Relaxed structures from a DFT study of Cu on Ga's site in Ga2O3 (C2/m)

They can include metastable forms and reference structures, such as a clean host or a free molecule. Learned potentials proposed many of the starting structures, and made any amorphous part.

A periodic cell (CuGa67O102, charge -1, net moment 1 μB), relaxed in HSE06:
170
Lattice="-3.3507 -4.5598 -11.2842 -1.3888 -12.1593 5.641 -10.8679 6.0797 -5.6454" pbc="T T T"
Ga -13.521 1.517 -15.267
O -13.073 -4.558 -13.494
O -13.073 -1.522 -13.492
O -13.07 1.512 -13.491
Ga -10.186 -3.042 -12.945
Ga -10.186 -0.001 -12.945
O -9.189 -4.557 -12.667
O -9.201 -1.524 -12.655
Ga -13.406 -6.082 -12.336
Ga -13.426 -3.039 -12.335
Ga -13.425 -0.005 -12.334
O -11.52 -6.078 -11.657
O -5.383 -4.557 -11.654
O -11.534 -3.037 -11.655
O -11.533 -0.006 -11.651
O -13.558 -7.6 -10.929
O -7.437 -6.073 -10.935
O -13.579 -4.557 -10.927
O -7.442 -3.045 -10.916
O -13.586 -1.52 -10.925
Ga -11.68 -10.64 -10.238
Ga -11.664 -7.598 -10.235
Ga -5.555 -6.076 -10.237
Ga -11.689 -4.556 -10.244
Ga -5.54 -3.034 -10.244
Ga -11.693 -1.519 -10.244
Ga -11.69 1.517 -10.243
O -9.752 -7.594 -9.91
O -3.638 -6.082 -9.92
O -9.785 -4.547 -9.946
O -9.783 -1.521 -9.914
O -9.794 1.506 -9.899
Ga -8.773 -9.126 -9.6
Ga -8.774 -6.058 -9.614
Ga -8.789 -3.04 -9.618
Ga -8.786 -0.004 -9.626
O -12.028 -12.162 -9.081
O -12.022 -9.121 -9.084
O -5.888 -7.599 -9.089
O -12.026 -6.075 -9.088
O -5.855 -4.547 -9.093
O -12.037 -3.035 -9.085
O -5.875 -1.523 -9.076
O -12.043 -0.001 -9.084
O -12.022 3.043 -9.086
O -8.255 -9.224 -7.876
O -8.224 -5.937 -7.908
O -8.332 -12.18 -7.837
O -8.328 -3.006 -7.848
O -8.332 0.008 -7.848
Ga -5.436 -13.68 -7.305
Ga -5.448 -10.642 -7.305
Ga -11.542 -9.11 -7.307
Ga -5.485 -7.6 -7.298
Ga -11.54 -6.085 -7.313
Ga -5.445 -4.559 -7.309
Ga -11.568 -3.036 -7.312
Ga -5.427 -1.521 -7.301
Ga -11.574 0.003 -7.313
Ga -11.568 3.041 -7.311
O -10.564 -7.597 -7.052
O -4.446 -12.162 -7.021
O -10.587 -10.649 -7.013
O -4.467 -9.115 -7.022
O -4.466 -6.087 -7.022
O -10.581 -4.548 -7.024
O -4.441 -3.042 -7.017
O -10.586 -1.513 -7.02
O -10.585 1.52 -7.016
O -10.579 4.56 -7.018
Ga -8.673 -13.682 -6.676
Ga -8.663 -10.631 -6.678
Cu -8.647 -7.595 -6.706
Ga -8.654 -4.561 -6.699
Ga -2.532 -3.042 -6.69
Ga -8.668 -1.512 -6.687
Ga -8.67 1.521 -6.687
O -6.77 -13.693 -6.003
O -6.757 -10.68 -5.99
O -12.902 -9.123 -6.012
O -6.788 -7.603 -5.982
O -12.896 -6.077 -6.014
O -6.755 -4.52 -5.994
O -6.769 -1.501 -6.006
O -6.774 1.521 -6.001
O -8.829 -12.199 -5.27
O -2.709 -4.56 -5.28
O -8.825 -3.007 -5.282
O -2.689 -1.518 -5.281
O -8.832 0.008 -5.28
O -8.832 3.037 -5.276
O -8.818 -9.274 -5.207
O -8.817 -5.964 -5.242
Ga -6.935 -12.16 -4.594
Ga -6.973 -9.125 -4.597
Ga -13.052 -7.602 -4.608
Ga -6.969 -6.079 -4.606
Ga -6.936 -3.038 -4.601
Ga -6.936 0.001 -4.599
Ga -6.942 3.04 -4.595
O -5.013 -15.197 -4.277
O -5.016 -12.169 -4.268
O -5.044 -9.119 -4.265
O -11.141 -7.604 -4.278
O -5.043 -6.076 -4.269
O -11.167 -4.555 -4.266
O -5.021 -3.025 -4.269
O -11.157 -1.525 -4.278
O -5.022 0.006 -4.267
O -11.161 1.517 -4.279
Ga -4.024 -13.681 -3.981
Ga -4.054 -10.636 -3.98
Ga -10.17 -9.14 -3.98
Ga -4.062 -7.597 -3.981
Ga -10.159 -6.073 -3.991
Ga -4.056 -4.558 -3.982
Ga -10.164 -3.043 -3.991
Ga -4.029 -1.512 -3.982
Ga -10.176 -0.003 -3.985
Ga -10.177 3.036 -3.982
O -7.245 -10.66 -3.416
O -7.301 -7.599 -3.429
O -7.26 -4.544 -3.428
O -7.277 -1.514 -3.44
O -7.284 1.519 -3.438
O -3.575 -13.682 -2.205
O -3.591 -10.635 -2.204
O -9.729 -9.122 -2.196
O -3.595 -7.597 -2.205
O -9.722 -6.079 -2.204
O -3.591 -4.557 -2.208
O -9.712 -3.04 -2.213
O -3.578 -1.517 -2.207
O -3.586 1.519 -2.199
Ga -6.83 -7.6 -1.663
Ga -6.816 -4.556 -1.658
Ga -6.824 -1.518 -1.665
Ga -6.811 -10.646 -1.648
O -5.823 -12.166 -1.356
O -5.838 -9.116 -1.359
O -5.838 -6.082 -1.373
O -11.962 -4.559 -1.378
O -5.834 -3.033 -1.368
Ga -10.056 -7.599 -1.05
Ga -10.049 -4.558 -1.052
Ga -3.912 -12.161 -1.048
Ga -3.928 -9.115 -1.044
Ga -3.93 -6.075 -1.043
Ga -3.925 -3.036 -1.043
Ga -3.925 -0.001 -1.042
O -2.042 -9.115 -0.365
O -8.171 -7.604 -0.364
O -2.043 -6.08 -0.368
O -8.163 -4.557 -0.366
O -2.038 -3.04 -0.367
O -4.086 -10.638 0.367
O -4.092 -7.599 0.37
O -10.216 -6.082 0.361
O -4.091 -4.56 0.357
Ga -2.199 -10.64 1.044
Ga -2.202 -7.603 1.044
Ga -2.209 -4.561 1.048
O -6.419 -9.117 1.375
O -6.425 -6.083 1.354
Ga -5.427 -10.633 1.667
Ga -5.433 -7.593 1.675
O -2.537 -12.164 2.2
O -2.545 -9.122 2.205
O -2.522 -6.089 2.197
Ga -2.083 -12.158 3.975

A periodic cell (CuGa67O102, charge +1, net moment 3 μB), relaxed in HSE06:
170
Lattice="-3.3507 -4.5598 -11.2842 -1.3888 -12.1593 5.641 -10.8679 6.0797 -5.6454" pbc="T T T"
Ga -13.524 1.519 -15.271
O -13.06 -4.563 -13.489
O -13.06 -1.519 -13.497
O -13.062 1.522 -13.496
Ga -10.177 -3.043 -12.954
Ga -10.172 -0.015 -12.953
O -9.192 -4.562 -12.658
O -9.184 -1.527 -12.663
Ga -13.406 -6.08 -12.331
Ga -13.398 -3.04 -12.336
Ga -13.401 -0.002 -12.338
O -5.391 -4.564 -11.651
O -11.514 0.004 -11.654
O -11.515 -6.087 -11.638
O -11.513 -3.044 -11.649
O -13.568 -7.603 -10.917
O -7.445 -6.085 -10.918
O -13.558 -4.569 -10.918
O -7.441 -3.043 -10.927
O -13.559 -1.52 -10.927
Ga -11.683 -7.6 -10.256
Ga -11.671 -10.641 -10.248
Ga -5.553 -6.079 -10.245
Ga -11.672 -4.559 -10.243
Ga -5.558 -3.042 -10.238
Ga -11.677 -1.524 -10.241
Ga -11.683 1.51 -10.241
O -9.786 -7.603 -9.855
O -3.637 -6.08 -9.93
O -9.765 -4.57 -9.901
O -9.768 -1.526 -9.917
O -9.762 1.517 -9.933
Ga -8.774 -9.113 -9.612
Ga -8.776 -6.09 -9.612
Ga -8.779 -3.046 -9.626
Ga -8.779 -0.01 -9.628
O -12.02 -12.154 -9.088
O -12.005 -9.107 -9.07
O -5.895 -7.599 -9.09
O -12.004 -6.096 -9.065
O -5.902 -4.566 -9.082
O -12.017 -3.045 -9.08
O -5.903 -1.521 -9.084
O -12.017 0.001 -9.083
O -11.968 3.056 -9.097
O -8.325 -12.157 -7.852
O -8.327 0.003 -7.853
O -8.341 -9.104 -7.824
O -8.344 -6.097 -7.823
O -8.328 -3.045 -7.848
Ga -5.438 -13.676 -7.301
Ga -5.429 -10.639 -7.305
Ga -11.619 -9.178 -7.3
Ga -5.421 -7.601 -7.328
Ga -11.621 -6.024 -7.296
Ga -5.443 -4.565 -7.308
Ga -11.565 -3.027 -7.304
Ga -5.455 -1.521 -7.309
Ga -11.567 0.004 -7.305
Ga -11.563 3.043 -7.305
O -10.565 4.563 -7.061
O -4.446 -12.16 -7.012
O -10.579 -10.645 -7.011
O -4.442 -9.119 -7.015
O -4.445 -6.08 -7.02
O -10.582 -4.557 -7.005
O -4.465 -3.04 -7.017
O -10.576 -1.514 -7.015
O -10.578 1.523 -7.023
O -10.624 -7.601 -6.829
Ga -8.661 -13.683 -6.696
Ga -8.655 -10.645 -6.692
Ga -8.66 -4.557 -6.689
Ga -2.568 -3.045 -6.697
Ga -8.667 -1.518 -6.692
Ga -8.671 1.52 -6.696
Cu -8.608 -7.601 -6.604
O -6.78 -13.68 -6.006
O -6.768 -10.64 -6.006
O -12.933 -9.117 -6.011
O -6.756 -7.601 -6.01
O -12.934 -6.084 -6.007
O -6.775 -4.563 -6.003
O -6.788 -1.52 -6.005
O -6.791 1.532 -6.016
O -8.829 -12.154 -5.287
O -8.795 -9.124 -5.284
O -8.798 -6.077 -5.281
O -2.701 -4.554 -5.277
O -8.833 -3.047 -5.28
O -2.733 -1.52 -5.277
O -8.834 0.002 -5.283
O -8.832 3.048 -5.295
Ga -6.941 -12.162 -4.599
Ga -6.913 -9.131 -4.589
Ga -13.136 -7.599 -4.627
Ga -6.916 -6.07 -4.585
Ga -6.95 -3.039 -4.596
Ga -6.956 0.002 -4.596
Ga -6.943 3.041 -4.602
O -11.097 -7.6 -4.525
O -5.035 -15.202 -4.271
O -5.032 -12.159 -4.267
O -5.014 -9.12 -4.272
O -5.018 -6.083 -4.272
O -11.155 -4.558 -4.285
O -5.042 -3.045 -4.265
O -11.162 -1.516 -4.27
O -5.047 0.008 -4.274
O -11.157 1.522 -4.274
Ga -4.05 -13.681 -3.979
Ga -4.035 -10.645 -3.98
Ga -10.141 -9.149 -4.005
Ga -4.025 -7.601 -3.978
Ga -10.143 -6.05 -4
Ga -4.041 -4.557 -3.978
Ga -10.173 -3.031 -3.979
Ga -4.076 -1.517 -3.974
Ga -10.171 0.003 -3.98
Ga -10.168 3.04 -3.987
O -7.29 -10.639 -3.441
O -7.27 -7.601 -3.447
O -7.288 -4.562 -3.432
O -7.287 -1.521 -3.436
O -7.291 1.525 -3.443
O -3.597 -13.68 -2.201
O -3.58 -10.644 -2.204
O -9.738 -9.101 -2.234
O -3.577 -7.599 -2.203
O -9.738 -6.093 -2.229
O -3.582 -4.555 -2.205
O -9.715 -3.044 -2.204
O -3.589 -1.52 -2.208
O -3.58 1.515 -2.211
Ga -6.834 -10.636 -1.665
Ga -6.817 -7.601 -1.669
Ga -6.822 -4.561 -1.659
Ga -6.828 -1.521 -1.662
O -5.856 -12.16 -1.376
O -5.835 -9.123 -1.378
O -5.834 -6.08 -1.374
O -11.968 -4.559 -1.377
O -5.844 -3.04 -1.352
Ga -3.959 -12.155 -1.053
Ga -3.925 -9.118 -1.047
Ga -10.054 -7.599 -1.041
Ga -3.924 -6.078 -1.047
Ga -10.062 -4.559 -1.049
Ga -3.928 -3.038 -1.044
Ga -3.931 0 -1.048
O -2.038 -9.124 -0.361
O -8.166 -7.594 -0.376
O -2.039 -6.076 -0.361
O -8.17 -4.566 -0.363
O -2.037 -3.036 -0.37
O -4.094 -10.644 0.366
O -4.088 -7.6 0.361
O -10.215 -6.074 0.355
O -4.092 -4.555 0.367
Ga -2.209 -10.629 1.05
Ga -2.2 -4.561 1.042
Ga -2.205 -7.595 1.05
O -6.422 -9.114 1.366
O -6.413 -6.072 1.379
Ga -5.442 -10.636 1.659
Ga -5.429 -7.598 1.657
O -2.491 -12.175 2.192
O -2.541 -9.119 2.207
O -2.549 -6.075 2.207
Ga -2.087 -12.157 3.984

A periodic cell (CuGa67O102, net moment 2 μB), relaxed in HSE06:
170
Lattice="-3.3507 -4.5598 -11.2842 -1.3888 -12.1593 5.641 -10.8679 6.0797 -5.6454" pbc="T T T"
Ga -13.523 1.519 -15.27
O -13.069 -4.559 -13.493
O -13.067 -1.521 -13.494
O -13.07 1.517 -13.494
Ga -10.178 -3.038 -12.949
Ga -10.177 0.002 -12.95
O -9.191 -4.558 -12.657
O -9.189 -1.518 -12.66
Ga -13.407 -6.079 -12.335
Ga -13.411 -3.039 -12.335
Ga -13.411 -0.002 -12.336
O -11.52 -6.079 -11.651
O -11.518 -3.041 -11.651
O -11.519 -0.001 -11.652
O -5.391 -4.56 -11.65
O -13.571 -7.6 -10.926
O -7.444 -6.081 -10.92
O -13.571 -4.558 -10.927
O -7.442 -3.04 -10.923
O -13.57 -1.52 -10.926
Ga -11.681 -10.637 -10.241
Ga -11.685 -7.599 -10.239
Ga -5.555 -6.079 -10.243
Ga -11.681 -4.561 -10.242
Ga -5.554 -3.04 -10.24
Ga -11.681 -1.521 -10.243
Ga -11.681 1.518 -10.245
O -9.773 -7.6 -9.918
O -3.643 -6.08 -9.915
O -9.767 -4.567 -9.907
O -9.769 -1.523 -9.915
O -9.768 1.518 -9.917
Ga -8.781 -9.11 -9.612
Ga -8.781 -6.089 -9.612
Ga -8.782 -3.044 -9.623
Ga -8.782 -0.003 -9.625
O -12.021 -12.158 -9.084
O -12.024 -9.12 -9.083
O -5.895 -7.6 -9.09
O -12.024 -6.079 -9.083
O -5.895 -4.56 -9.082
O -12.021 -3.041 -9.084
O -5.894 -1.52 -9.081
O -12.021 -0.001 -9.085
O -12.02 3.039 -9.087
O -8.323 -12.155 -7.849
O -8.305 -9.115 -7.839
O -8.305 -6.085 -7.839
O -8.324 -3.044 -7.848
O -8.326 -0.002 -7.849
Ga -5.438 -13.68 -7.307
Ga -5.439 -10.639 -7.307
Ga -11.554 -9.116 -7.309
Ga -5.454 -7.6 -7.316
Ga -11.554 -6.082 -7.31
Ga -5.438 -4.561 -7.306
Ga -11.565 -3.041 -7.309
Ga -5.436 -1.521 -7.306
Ga -11.566 -0.001 -7.309
Ga -11.567 3.039 -7.311
O -4.451 -12.159 -7.017
O -10.575 -10.64 -7.019
O -4.457 -9.115 -7.018
O -10.566 -7.599 -7.032
O -4.457 -6.085 -7.017
O -10.575 -4.559 -7.019
O -4.45 -3.041 -7.016
O -10.578 -1.521 -7.019
O -10.578 1.519 -7.02
O -10.579 4.559 -7.021
Ga -8.666 -13.677 -6.692
Ga -8.665 -10.635 -6.688
Ga -8.665 -4.565 -6.688
Ga -2.537 -3.041 -6.692
Ga -8.666 -1.522 -6.691
Ga -8.667 1.519 -6.692
Cu -8.663 -7.6 -6.639
O -6.779 -13.68 -6.008
O -6.776 -10.642 -6.004
O -12.903 -9.12 -6.014
O -6.783 -7.6 -6.002
O -12.903 -6.081 -6.014
O -6.776 -4.558 -6.004
O -6.778 -1.52 -6.008
O -6.779 1.52 -6.008
O -8.83 -12.158 -5.282
O -8.827 -9.126 -5.282
O -8.827 -6.073 -5.282
O -2.702 -4.561 -5.282
O -8.829 -3.041 -5.281
O -2.701 -1.52 -5.282
O -8.83 0 -5.282
O -8.831 3.04 -5.283
Ga -6.942 -12.159 -4.599
Ga -6.94 -9.12 -4.598
Ga -13.071 -7.601 -4.606
Ga -6.94 -6.078 -4.597
Ga -6.941 -3.039 -4.598
Ga -6.942 0 -4.598
Ga -6.942 3.041 -4.599
O -5.031 -15.2 -4.273
O -5.031 -12.159 -4.271
O -5.03 -9.118 -4.272
O -11.159 -7.601 -4.28
O -5.03 -6.08 -4.272
O -11.157 -4.561 -4.276
O -5.029 -3.039 -4.271
O -11.159 -1.521 -4.275
O -5.03 0.001 -4.272
O -11.16 1.519 -4.276
Ga -4.044 -13.68 -3.983
Ga -4.043 -10.639 -3.982
Ga -10.175 -9.119 -3.984
Ga -4.041 -7.599 -3.981
Ga -10.175 -6.083 -3.984
Ga -4.042 -4.559 -3.981
Ga -10.171 -3.04 -3.984
Ga -4.042 -1.519 -3.982
Ga -10.172 0 -3.985
Ga -10.173 3.039 -3.985
O -7.285 -10.639 -3.44
O -7.283 -7.599 -3.441
O -7.284 -4.56 -3.439
O -7.282 -1.519 -3.44
O -7.282 1.521 -3.441
O -3.588 -13.68 -2.208
O -3.588 -10.639 -2.207
O -9.716 -9.12 -2.21
O -3.587 -7.599 -2.206
O -9.716 -6.081 -2.21
O -3.589 -4.56 -2.206
O -9.716 -3.04 -2.209
O -3.589 -1.519 -2.205
O -3.587 1.521 -2.206
Ga -6.826 -10.64 -1.665
Ga -6.827 -7.6 -1.666
Ga -6.827 -4.56 -1.663
Ga -6.827 -1.519 -1.664
O -5.838 -12.16 -1.376
O -5.839 -9.12 -1.375
O -5.84 -6.08 -1.374
O -11.968 -4.561 -1.378
O -5.84 -3.04 -1.376
Ga -3.925 -12.16 -1.051
Ga -10.056 -4.56 -1.051
Ga -3.927 -9.12 -1.049
Ga -10.056 -7.6 -1.049
Ga -3.929 -6.079 -1.046
Ga -3.929 -3.04 -1.046
Ga -3.929 0.001 -1.047
O -2.039 -9.12 -0.365
O -8.167 -7.599 -0.366
O -2.04 -6.08 -0.365
O -8.169 -4.561 -0.367
O -2.04 -3.04 -0.368
O -4.09 -10.64 0.36
O -4.091 -7.6 0.361
O -10.22 -6.08 0.358
O -4.094 -4.559 0.364
Ga -2.202 -10.641 1.042
Ga -2.203 -7.6 1.044
Ga -2.204 -4.561 1.041
O -6.418 -9.117 1.369
O -6.416 -6.073 1.377
Ga -5.431 -10.638 1.659
Ga -5.431 -7.596 1.66
O -2.541 -12.161 2.2
O -2.542 -9.121 2.202
O -2.545 -6.08 2.202
Ga -2.088 -12.16 3.976

A periodic cell (CuGa67O102, net moment 2 μB), relaxed in HSE06:
170
Lattice="-3.3507 -4.5598 -11.2842 -1.3888 -12.1593 5.641 -10.8679 6.0797 -5.6454" pbc="T T T"
Ga -13.521 1.519 -15.269
O -13.068 -4.558 -13.493
O -13.065 -1.521 -13.493
O -13.068 1.517 -13.493
Ga -10.176 -3.038 -12.949
Ga -10.175 0.002 -12.949
O -9.19 -4.558 -12.657
O -9.188 -1.518 -12.659
Ga -13.405 -6.079 -12.334
Ga -13.409 -3.039 -12.334
Ga -13.409 -0.002 -12.335
O -11.518 -6.078 -11.651
O -11.517 -3.04 -11.65
O -11.517 0 -11.652
O -5.389 -4.56 -11.649
O -13.569 -7.599 -10.926
O -7.443 -6.08 -10.92
O -13.57 -4.558 -10.926
O -7.44 -3.039 -10.923
O -13.568 -1.52 -10.926
Ga -11.679 -10.637 -10.241
Ga -11.683 -7.599 -10.239
Ga -5.553 -6.078 -10.243
Ga -11.679 -4.561 -10.242
Ga -5.553 -3.039 -10.239
Ga -11.679 -1.521 -10.243
Ga -11.679 1.519 -10.245
O -9.771 -7.599 -9.918
O -3.641 -6.08 -9.915
O -9.765 -4.566 -9.907
O -9.767 -1.523 -9.914
O -9.767 1.519 -9.917
Ga -8.779 -9.11 -9.612
Ga -8.78 -6.089 -9.612
Ga -8.78 -3.044 -9.623
Ga -8.78 -0.002 -9.624
O -12.019 -12.158 -9.084
O -12.023 -9.119 -9.082
O -5.893 -7.6 -9.09
O -12.023 -6.078 -9.083
O -5.893 -4.56 -9.081
O -12.02 -3.04 -9.084
O -5.892 -1.519 -9.081
O -12.019 0 -9.085
O -12.019 3.039 -9.087
O -8.322 -12.155 -7.848
O -8.303 -9.114 -7.838
O -8.303 -6.084 -7.838
O -8.322 -3.044 -7.848
O -8.325 -0.001 -7.849
Ga -5.436 -13.679 -7.307
Ga -5.438 -10.638 -7.306
Ga -11.552 -9.116 -7.309
Ga -5.452 -7.6 -7.315
Ga -11.552 -6.082 -7.309
Ga -5.437 -4.561 -7.306
Ga -11.563 -3.041 -7.309
Ga -5.435 -1.52 -7.306
Ga -11.564 0 -7.309
Ga -11.565 3.039 -7.311
O -4.449 -12.159 -7.016
O -10.573 -10.64 -7.018
O -4.456 -9.115 -7.017
O -10.565 -7.599 -7.031
O -4.455 -6.085 -7.016
O -10.573 -4.558 -7.018
O -4.448 -3.041 -7.016
O -10.576 -1.52 -7.018
O -10.577 1.52 -7.019
O -10.577 4.559 -7.02
Ga -8.665 -13.677 -6.692
Ga -8.664 -10.634 -6.688
Ga -8.663 -4.564 -6.688
Ga -2.535 -3.041 -6.691
Ga -8.664 -1.522 -6.691
Ga -8.665 1.52 -6.691
Cu -8.661 -7.599 -6.639
O -6.777 -13.679 -6.008
O -6.774 -10.641 -6.003
O -12.902 -9.12 -6.014
O -6.781 -7.599 -6.002
O -12.901 -6.081 -6.013
O -6.774 -4.557 -6.003
O -6.776 -1.519 -6.007
O -6.777 1.521 -6.007
O -8.828 -12.158 -5.281
O -8.825 -9.126 -5.282
O -8.825 -6.073 -5.282
O -2.701 -4.56 -5.281
O -8.828 -3.041 -5.281
O -2.7 -1.52 -5.281
O -8.828 0 -5.282
O -8.829 3.041 -5.282
Ga -6.94 -12.159 -4.599
Ga -6.939 -9.12 -4.597
Ga -13.069 -7.6 -4.605
Ga -6.938 -6.078 -4.597
Ga -6.939 -3.039 -4.598
Ga -6.94 0.001 -4.598
Ga -6.94 3.041 -4.598
O -5.03 -15.199 -4.273
O -5.029 -12.159 -4.271
O -5.029 -9.118 -4.272
O -11.157 -7.601 -4.279
O -5.028 -6.08 -4.272
O -11.156 -4.56 -4.276
O -5.028 -3.039 -4.271
O -11.157 -1.52 -4.274
O -5.028 0.002 -4.272
O -11.158 1.52 -4.276
Ga -4.042 -13.679 -3.982
Ga -4.041 -10.639 -3.982
Ga -10.173 -9.119 -3.984
Ga -4.039 -7.599 -3.981
Ga -10.173 -6.082 -3.984
Ga -4.04 -4.559 -3.981
Ga -10.169 -3.04 -3.983
Ga -4.04 -1.518 -3.981
Ga -10.17 0 -3.984
Ga -10.171 3.04 -3.984
O -7.283 -10.638 -3.439
O -7.282 -7.599 -3.44
O -7.282 -4.56 -3.439
O -7.28 -1.519 -3.439
O -7.28 1.521 -3.44
O -3.587 -13.68 -2.207
O -3.586 -10.638 -2.207
O -9.714 -9.119 -2.209
O -3.585 -7.599 -2.205
O -9.714 -6.081 -2.21
O -3.587 -4.56 -2.205
O -9.714 -3.04 -2.208
O -3.587 -1.519 -2.205
O -3.586 1.521 -2.206
Ga -6.825 -10.64 -1.664
Ga -6.825 -7.6 -1.665
Ga -6.826 -4.559 -1.663
Ga -6.825 -1.519 -1.664
O -5.836 -12.159 -1.375
O -5.837 -9.119 -1.375
O -5.839 -6.08 -1.373
O -11.966 -4.56 -1.378
O -5.838 -3.039 -1.376
Ga -3.923 -12.159 -1.05
Ga -10.054 -4.56 -1.05
Ga -3.925 -9.119 -1.048
Ga -10.055 -7.599 -1.049
Ga -3.927 -6.079 -1.046
Ga -3.928 -3.039 -1.046
Ga -3.928 0.001 -1.046
O -2.037 -9.12 -0.365
O -8.165 -7.598 -0.366
O -2.038 -6.079 -0.365
O -8.167 -4.56 -0.366
O -2.039 -3.04 -0.368
O -4.088 -10.64 0.36
O -4.089 -7.599 0.361
O -10.218 -6.08 0.358
O -4.092 -4.559 0.364
Ga -2.2 -10.64 1.043
Ga -2.201 -7.6 1.045
Ga -2.202 -4.561 1.041
O -6.416 -9.116 1.37
O -6.415 -6.072 1.377
Ga -5.429 -10.637 1.659
Ga -5.429 -7.595 1.661
O -2.54 -12.16 2.201
O -2.54 -9.121 2.202
O -2.543 -6.08 2.203
Ga -2.087 -12.16 3.977
